Relaxed structures from a DFT study of interstitial H at the As core of the 90° Shockley partial in GaAs (F-43m)

They can include metastable forms and reference structures, such as a clean host or a free molecule. Learned potentials proposed many of the starting structures, and made any amorphous part.

The defect in the dipole's cell (As288Ga288H, charge -2, net moment 1 μB), relaxed in r2SCAN:
577
Lattice="19.6274 -19.6999 0.0151 21.968 19.6999 -0.0305 0 0 16.0337" pbc="T T T"
As 20.451 -16.832 0.042
Ga 22.735 -16.003 0.032
As 15.7 -13.533 0.029
As 22.63 -13.547 0.018
Ga 18.018 -12.71 0.028
As 10.982 -10.259 0.033
As 17.974 -10.248 0.017
Ga 13.316 -9.417 0.005
Ga 20.292 -9.435 0.009
As 20.316 -6.977 0.004
Ga 8.595 -6.12 0.028
Ga 15.699 -6.138 0.004
As 8.507 -3.663 0.031
As 36.185 -3.72 0.041
Ga 3.819 -2.873 0.037
Ga 18.18 -2.866 -0.005
As 18.52 -0.421 -0.006
As 38.192 -0.429 0.04
As 7.64 2.877 -0.008
Ga 37.82 3.701 0.001
Ga 16.642 3.763 -0.008
As 30.602 6.101 0.009
As 16.712 6.197 -0.006
As 23.582 6.159 -0.011
Ga 32.947 6.947 -0.016
Ga 19.004 7.008 -0.01
Ga 25.915 6.968 -0.011
As 25.948 9.431 -0.002
As 19.019 9.454 -0.002
Ga 14.43 10.235 0.007
Ga 21.32 10.27 -0.005
Ga 28.273 10.254 0.009
As 14.393 12.669 0.037
As 21.281 12.72 0.003
As 28.248 12.719 0.003
Ga 16.663 13.536 0.008
Ga 23.584 13.539 0.002
As 23.485 15.992 0.006
Ga 18.828 16.813 0.016
Ga 31.745 -2.998 0.073
As 3.491 -0.42 0.109
Ga 35.822 0.292 0.134
Ga 1.159 0.41 0.069
Ga 7.921 0.396 0.07
Ga 13.885 0.625 0.269
As 32.228 -0.683 0.393
Ga 11.646 0.614 1.309
As 12.238 -3.57 1.86
As 28.603 -0.542 1.9
Ga 24.31 0.413 1.917
As 10.976 2.935 1.899
Ga 8.712 7.015 1.943
Ga 19.301 -15.995 2.046
As 19.182 -13.539 2.031
As 26.055 -13.508 1.992
Ga 14.53 -12.706 2.04
Ga 21.483 -12.722 2.021
As 21.437 -10.267 2.012
As 28.312 -10.257 1.979
As 14.482 -10.236 2.023
Ga 30.623 -9.494 1.987
Ga 9.815 -9.395 2.038
Ga 16.818 -9.421 2.025
Ga 23.736 -9.445 2.005
As 30.61 -7.073 1.982
As 16.84 -6.956 2.023
As 23.747 -6.997 1.998
As 9.828 -6.903 2.027
Ga 26.05 -6.2 1.984
Ga 12.175 -6.052 1.952
Ga 19.175 -6.148 2.011
As 26.112 -3.753 1.976
As 5.033 -3.676 2.048
As 19.294 -3.689 2.011
Ga 28.412 -2.99 1.961
Ga 21.63 -2.858 1.989
Ga 14.678 -2.808 1.98
As 21.95 -0.41 1.976
Ga 17.491 0.417 2.023
Ga 39.314 0.405 2.032
H 32.811 2.661 2.047
As 4.253 2.867 2.021
As 17.714 2.875 1.996
As 24.626 2.863 1.972
Ga 20.016 3.707 1.994
Ga 27 3.653 1.974
Ga 6.503 3.752 1.972
Ga 13.217 3.828 1.965
Ga 34.738 3.767 2.042
As 27.087 6.127 1.988
As 34.138 6.136 2.019
As 13.275 6.245 1.992
As 20.126 6.164 1.995
Ga 29.435 6.933 2.025
Ga 15.577 7.002 1.998
Ga 22.437 6.989 1.995
As 15.58 9.436 2.006
As 22.472 9.446 2.001
As 29.463 9.423 2.013
Ga 17.866 10.269 2.002
Ga 24.787 10.268 2.003
As 17.822 12.715 2.008
As 24.763 12.728 2.009
Ga 20.112 13.533 2.007
Ga 27.08 13.564 2.013
As 20.007 15.98 2.01
Ga 22.287 16.811 2.006
As 22.004 19.27 2.018
As 17.005 -16.83 2.053
Ga 32.886 -6.226 2.07
As 32.85 -3.804 2.103
Ga 7.351 -2.796 2.08
Ga 35.084 -2.815 2.055
As 15.205 -0.398 2.058
As 34.627 -0.42 2.12
Ga 4.677 0.42 2.095
As 31.271 2.601 2.059
As 7.056 -0.341 2.22
Ga 30.893 0.156 2.186
As 11.756 -0.361 3.636
Ga 11.19 -2.75 3.92
Ga 27.612 0.361 3.914
Ga 9.866 3.804 3.93
As 9.855 6.235 3.939
Ga 22.742 -16.002 4.043
As 15.712 -13.531 4.046
As 22.628 -13.549 4.027
Ga 18.027 -12.709 4.036
Ga 24.917 -12.726 4.012
As 10.982 -10.266 4.037
As 17.981 -10.251 4.026
As 24.867 -10.28 4.006
Ga 27.163 -9.48 3.988
Ga 13.306 -9.388 4.023
Ga 20.296 -9.438 4.017
As 27.152 -7.051 3.988
As 20.32 -6.982 4.011
As 13.32 -6.899 3.993
Ga 29.463 -6.33 3.982
Ga 22.631 -6.157 4.001
Ga 15.676 -6.108 4.027
Ga 8.673 -6.007 4.038
As 29.454 -3.923 3.953
As 22.735 -3.703 3.993
As 36.227 -3.724 4.029
As 15.769 -3.641 4.031
As 8.703 -3.499 4.045
Ga 3.789 -2.882 4.04
Ga 25.049 -2.889 3.981
Ga 18.149 -2.846 4.013
As 3.467 -0.425 4.044
As 25.304 -0.435 3.969
Ga 35.977 0.331 3.957
Ga 1.147 0.411 4.042
Ga 14.053 0.4 4.045
Ga 20.85 0.423 4.01
As 28.104 2.803 4.016
As 14.287 2.874 3.953
As 21.146 2.875 3.993
As 7.584 2.996 4.001
Ga 16.58 3.694 3.994
Ga 23.481 3.7 3.982
Ga 37.836 3.708 4.048
As 16.682 6.149 4
As 30.601 6.079 4.049
As 23.595 6.163 3.992
Ga 12.144 7.027 3.994
Ga 18.98 6.979 3.999
Ga 25.928 6.982 3.993
As 19.005 9.432 4.003
As 12.135 9.451 3.994
As 25.97 9.452 4.001
Ga 14.44 10.229 4.013
Ga 21.306 10.258 4.006
Ga 28.301 10.295 4.01
As 14.418 12.655 4.032
As 21.269 12.71 4.012
As 28.308 12.779 4.009
Ga 16.683 13.534 4.018
Ga 23.571 13.531 4.011
As 23.462 15.984 4.014
Ga 18.87 16.81 4.027
As 20.454 -16.83 4.053
Ga 31.687 -3.056 4.121
As 18.504 -0.403 4.069
As 38.306 -0.433 4.074
As 35.535 2.817 4.108
Ga 32.946 6.939 4.052
Ga 30.514 3.589 4.166
Ga 8.086 0.609 4.304
As 31.183 -0.655 4.542
Ga 10.321 0.603 5.337
As 28.9 -0.634 5.721
Ga 28.426 -3.026 5.939
As 10.951 2.926 5.91
As 19.18 -13.538 6.046
As 26.053 -13.507 6.03
Ga 14.526 -12.701 6.044
Ga 21.484 -12.722 6.034
As 21.437 -10.266 6.024
As 28.314 -10.26 5.992
As 14.489 -10.233 6.022
Ga 30.616 -9.473 6.012
Ga 9.817 -9.398 6.042
Ga 16.819 -9.422 6.027
Ga 23.737 -9.443 6.008
As 16.848 -6.963 6.016
As 23.751 -6.994 6.004
As 30.606 -7.049 6.009
As 9.827 -6.906 6.04
Ga 19.18 -6.152 6.014
Ga 26.058 -6.202 5.993
Ga 12.172 -6.053 6.017
As 26.121 -3.758 5.983
As 5.006 -3.704 6.035
As 19.299 -3.697 6.005
As 12.225 -3.565 6.012
Ga 21.632 -2.867 6
Ga 35.082 -2.891 6.026
Ga 7.309 -2.815 6.029
As 21.949 -0.419 6.007
As 34.863 -0.425 5.99
Ga 24.262 0.428 5.984
As 4.245 2.872 6.037
As 17.692 2.871 6.004
As 24.599 2.875 5.998
Ga 13.238 3.723 5.967
Ga 20.009 3.695 5.995
Ga 26.955 3.688 5.995
Ga 6.507 3.753 6.03
As 13.263 6.17 5.982
As 20.121 6.156 6.001
As 27.078 6.152 6.002
As 34.169 6.16 6.042
Ga 8.717 7.004 5.96
Ga 15.558 6.98 6.003
Ga 22.435 6.978 5.998
Ga 29.428 6.96 6.034
As 15.573 9.42 6.016
As 22.468 9.436 6.007
As 29.458 9.441 6.019
Ga 17.864 10.254 6.009
Ga 24.784 10.254 6.007
As 17.828 12.699 6.016
As 24.752 12.712 6.011
Ga 20.116 13.532 6.023
Ga 27.067 13.542 6.008
As 20.02 15.981 6.034
Ga 22.301 16.818 6.03
As 17.013 -16.828 6.092
Ga 19.307 -15.995 6.067
Ga 32.904 -6.263 6.05
As 32.866 -3.841 6.086
Ga 14.633 -2.778 6.059
As 6.766 -0.404 6.108
Ga 4.488 0.409 6.082
Ga 17.314 0.426 6.067
Ga 39.369 0.417 6.074
As 31.927 2.809 6.088
Ga 34.257 3.7 6.061
As 22.069 19.282 6.055
As 14.923 -0.327 6.197
Ga 32.542 0.395 6.264
As 10.208 -0.389 7.644
Ga 27.868 0.391 7.827
Ga 10.814 -2.776 7.922
As 25.467 -0.426 7.911
Ga 9.881 3.774 7.929
As 22.635 -13.542 8.038
Ga 18.007 -12.714 8.048
Ga 24.914 -12.683 8.022
As 17.971 -10.252 8.036
As 24.878 -10.243 8.015
Ga 13.314 -9.417 8.029
Ga 20.29 -9.436 8.028
Ga 27.18 -9.445 7.996
As 20.317 -6.977 8.022
As 27.187 -7.006 7.999
As 13.351 -6.944 8
Ga 22.635 -6.154 8.011
Ga 29.49 -6.222 8.007
Ga 8.594 -6.118 8.045
Ga 15.697 -6.138 8.023
As 29.523 -3.786 7.981
As 8.506 -3.662 8.048
As 15.821 -3.682 8.014
As 22.749 -3.695 8.003
As 36.207 -3.746 8.035
Ga 18.177 -2.865 8.014
Ga 25.071 -2.868 7.983
As 18.517 -0.421 8.013
As 38.22 -0.428 8.048
Ga 20.835 0.426 7.995
As 28.187 2.838 7.95
As 7.641 2.877 8.009
As 21.13 2.876 8.006
As 14.362 3.005 8.003
Ga 23.463 3.706 8.001
Ga 37.755 3.698 8.049
Ga 16.64 3.763 8.007
As 30.607 6.093 8.027
As 9.849 6.207 7.959
As 16.711 6.198 8.009
As 23.581 6.162 8.007
Ga 12.145 6.99 7.984
Ga 19.003 7.008 8.007
Ga 25.915 6.971 8.01
Ga 32.942 6.954 8.04
As 12.138 9.418 7.988
As 25.947 9.433 8.016
As 19.019 9.454 8.015
Ga 14.432 10.227 8.021
Ga 21.32 10.269 8.014
Ga 28.273 10.256 8.026
As 21.283 12.719 8.025
As 28.247 12.721 8.019
Ga 16.676 13.514 8.017
Ga 23.585 13.539 8.022
As 23.486 15.991 8.031
Ga 18.841 16.811 8.03
As 20.459 -16.83 8.073
Ga 22.742 -15.999 8.055
As 15.688 -13.538 8.054
As 10.981 -10.254 8.051
Ga 31.815 -3.007 8.113
Ga 3.821 -2.874 8.059
As 3.502 -0.42 8.139
Ga 35.871 0.337 8.066
Ga 1.176 0.413 8.11
Ga 7.921 0.396 8.088
As 35.448 2.811 8.051
Ga 30.606 3.599 8.053
As 14.4 12.66 8.051
Ga 13.884 0.625 8.286
As 32.295 -0.65 8.457
Ga 11.646 0.614 9.325
As 12.238 -3.569 9.877
As 28.719 -0.478 9.903
Ga 24.315 0.418 9.932
As 10.976 2.934 9.916
As 19.178 -13.538 10.049
As 26.057 -13.507 10.01
Ga 21.482 -12.719 10.038
As 14.467 -10.265 10.04
As 21.44 -10.264 10.029
As 28.312 -10.257 9.996
Ga 30.622 -9.498 10.003
Ga 16.8 -9.435 10.041
Ga 23.741 -9.436 10.021
As 30.609 -7.077 9.998
As 16.835 -6.965 10.04
As 23.761 -6.985 10.013
As 9.828 -6.898 10.044
Ga 19.17 -6.152 10.027
Ga 26.066 -6.178 10
Ga 12.175 -6.05 9.969
As 19.292 -3.692 10.027
As 26.148 -3.724 9.988
Ga 21.629 -2.858 10.004
Ga 28.455 -2.936 9.979
Ga 14.677 -2.807 9.998
As 34.654 -0.512 9.993
As 21.954 -0.41 9.991
Ga 17.488 0.419 10.041
As 4.26 2.867 10.041
As 17.709 2.877 10.013
As 24.633 2.867 9.986
Ga 34.167 3.542 10.05
Ga 27.017 3.649 9.988
Ga 20.01 3.71 10.011
Ga 6.508 3.753 9.99
Ga 13.217 3.827 9.982
As 27.091 6.126 10.003
As 34.106 6.058 10.03
As 13.276 6.243 10.009
As 20.124 6.166 10.013
Ga 29.439 6.938 10.036
Ga 8.713 7.014 9.96
Ga 15.578 7 10.015
Ga 22.436 6.991 10.013
As 15.581 9.432 10.023
As 22.471 9.447 10.021
As 29.463 9.427 10.026
Ga 17.867 10.267 10.022
Ga 24.787 10.269 10.021
As 17.821 12.713 10.03
As 24.763 12.728 10.028
Ga 20.11 13.534 10.027
Ga 27.081 13.564 10.031
As 20.001 15.982 10.034
Ga 22.282 16.813 10.029
As 21.984 19.271 10.045
As 16.987 -16.828 10.073
Ga 19.288 -15.994 10.066
Ga 14.472 -12.751 10.055
Ga 9.816 -9.389 10.055
Ga 32.89 -6.26 10.088
As 32.858 -3.839 10.141
As 5.035 -3.676 10.068
Ga 35.101 -2.907 10.053
Ga 7.352 -2.796 10.098
As 15.203 -0.397 10.075
Ga 4.684 0.42 10.121
Ga 39.286 0.41 10.062
As 31.711 2.737 10.09
As 7.061 -0.341 10.241
Ga 31.017 0.332 10.243
As 11.756 -0.361 11.653
Ga 11.19 -2.749 11.938
Ga 27.642 0.369 11.904
Ga 9.868 3.803 11.947
As 22.627 -13.549 12.042
Ga 18.007 -12.72 12.049
Ga 24.917 -12.724 12.028
As 17.973 -10.26 12.04
As 24.867 -10.279 12.022
Ga 27.163 -9.478 12.004
Ga 13.304 -9.389 12.032
Ga 20.29 -9.442 12.032
As 20.319 -6.985 12.025
As 27.154 -7.047 12.003
As 13.32 -6.9 12.008
Ga 29.464 -6.327 11.998
Ga 22.632 -6.156 12.014
Ga 15.675 -6.108 12.041
As 29.455 -3.918 11.967
As 22.741 -3.702 12.004
As 15.769 -3.642 12.047
Ga 25.056 -2.882 11.988
Ga 18.149 -2.846 12.028
As 25.328 -0.43 11.973
Ga 20.85 0.423 12.023
Ga 35.801 0.366 12.013
As 28.146 2.807 12.013
As 14.286 2.875 11.971
As 21.144 2.875 12.006
As 7.587 2.995 12.018
Ga 16.579 3.695 12.012
Ga 23.478 3.7 11.991
Ga 37.752 3.692 12.033
As 16.682 6.15 12.019
As 9.855 6.232 11.956
As 23.596 6.162 12.007
Ga 32.94 6.942 12.025
Ga 12.145 7.024 12.011
Ga 18.979 6.981 12.018
Ga 25.93 6.981 12.005
As 12.134 9.446 12.01
As 19.004 9.435 12.025
As 25.971 9.452 12.017
Ga 14.44 10.219 12.032
Ga 21.305 10.259 12.024
Ga 28.302 10.296 12.024
As 21.267 12.712 12.032
As 28.309 12.779 12.026
Ga 16.676 13.527 12.042
Ga 23.569 13.532 12.029
As 23.459 15.985 12.033
Ga 18.844 16.818 12.043
As 20.457 -16.831 12.062
Ga 22.744 -16.001 12.057
As 15.688 -13.545 12.053
As 10.981 -10.263 12.051
Ga 8.674 -6.006 12.056
As 36.209 -3.73 12.072
As 8.705 -3.499 12.063
Ga 31.684 -3.045 12.14
Ga 3.787 -2.882 12.059
As 3.459 -0.426 12.063
As 18.505 -0.403 12.084
As 38.175 -0.428 12.056
Ga 1.135 0.409 12.062
Ga 14.052 0.401 12.062
As 35.435 2.832 12.053
Ga 30.576 3.596 12.078
As 30.597 6.089 12.06
As 14.415 12.642 12.056
Ga 8.09 0.608 12.324
As 31.172 -0.639 12.53
Ga 10.323 0.604 13.356
As 28.892 -0.64 13.733
As 10.952 2.927 13.929
As 26.052 -13.508 14.046
Ga 21.479 -12.725 14.048
As 21.433 -10.269 14.038
As 28.311 -10.264 14.008
As 14.488 -10.235 14.034
Ga 30.613 -9.478 14.027
Ga 16.818 -9.424 14.041
Ga 23.734 -9.446 14.023
As 30.598 -7.057 14.025
As 16.848 -6.964 14.03
As 23.747 -6.997 14.019
Ga 19.18 -6.153 14.028
Ga 26.053 -6.205 14.008
Ga 12.172 -6.053 14.032
As 26.111 -3.759 13.994
As 19.3 -3.698 14.018
As 12.226 -3.566 14.029
Ga 28.416 -3.035 13.954
Ga 21.634 -2.867 14.011
Ga 7.31 -2.816 14.045
As 21.954 -0.42 14.017
Ga 24.269 0.425 13.987
As 17.692 2.871 14.021
As 24.599 2.873 14
Ga 13.239 3.724 13.985
Ga 20.01 3.695 14.01
Ga 26.954 3.684 13.974
Ga 6.507 3.752 14.046
As 27.077 6.15 14.015
As 13.264 6.171 14
As 20.121 6.155 14.018
As 34.166 6.155 14.029
Ga 8.715 7.001 13.976
Ga 15.558 6.979 14.023
Ga 22.436 6.977 14.013
Ga 29.425 6.966 14.039
As 15.572 9.42 14.038
As 22.468 9.435 14.023
As 29.457 9.444 14.035
Ga 17.861 10.259 14.03
Ga 24.784 10.253 14.022
As 17.82 12.706 14.044
As 24.753 12.711 14.027
Ga 20.108 13.539 14.038
Ga 27.067 13.541 14.024
As 20.006 15.989 14.047
Ga 22.289 16.821 14.043
As 17 -16.832 14.057
Ga 19.299 -16 14.064
As 19.174 -13.542 14.055
Ga 14.522 -12.703 14.053
Ga 9.818 -9.399 14.054
As 9.828 -6.907 14.057
Ga 32.893 -6.265 14.067
As 32.84 -3.848 14.107
As 5.007 -3.706 14.051
Ga 35.047 -2.881 14.068
Ga 14.634 -2.777 14.075
As 6.767 -0.405 14.123
As 34.77 -0.421 14.063
Ga 4.489 0.408 14.095
Ga 17.315 0.426 14.083
Ga 39.291 0.405 14.064
As 31.904 2.822 14.083
As 4.246 2.871 14.05
Ga 34.238 3.694 14.052
As 22.017 19.282 14.055
As 14.923 -0.327 14.214
Ga 32.415 0.4 14.316
As 10.209 -0.389 15.661
Ga 27.855 0.374 15.83
Ga 10.815 -2.777 15.938
As 25.454 -0.431 15.925
Ga 9.88 3.775 15.946
Ga 24.908 -12.69 16.037
As 24.869 -10.252 16.03
Ga 27.17 -9.459 16.011
As 27.168 -7.025 16.015
As 13.351 -6.943 16.016
Ga 22.633 -6.157 16.026
Ga 29.469 -6.249 16.023
As 29.479 -3.826 15.994
As 15.822 -3.682 16.029
As 22.743 -3.698 16.018
Ga 25.063 -2.875 15.997
Ga 20.84 0.423 16.007
As 28.135 2.831 15.952
As 35.514 2.8 16.007
As 21.134 2.873 16.019
As 14.363 3.005 16.022
Ga 30.518 3.62 15.963
Ga 23.469 3.703 16.01
As 9.848 6.208 15.976
Ga 12.145 6.992 16.001
As 12.137 9.42 16.005
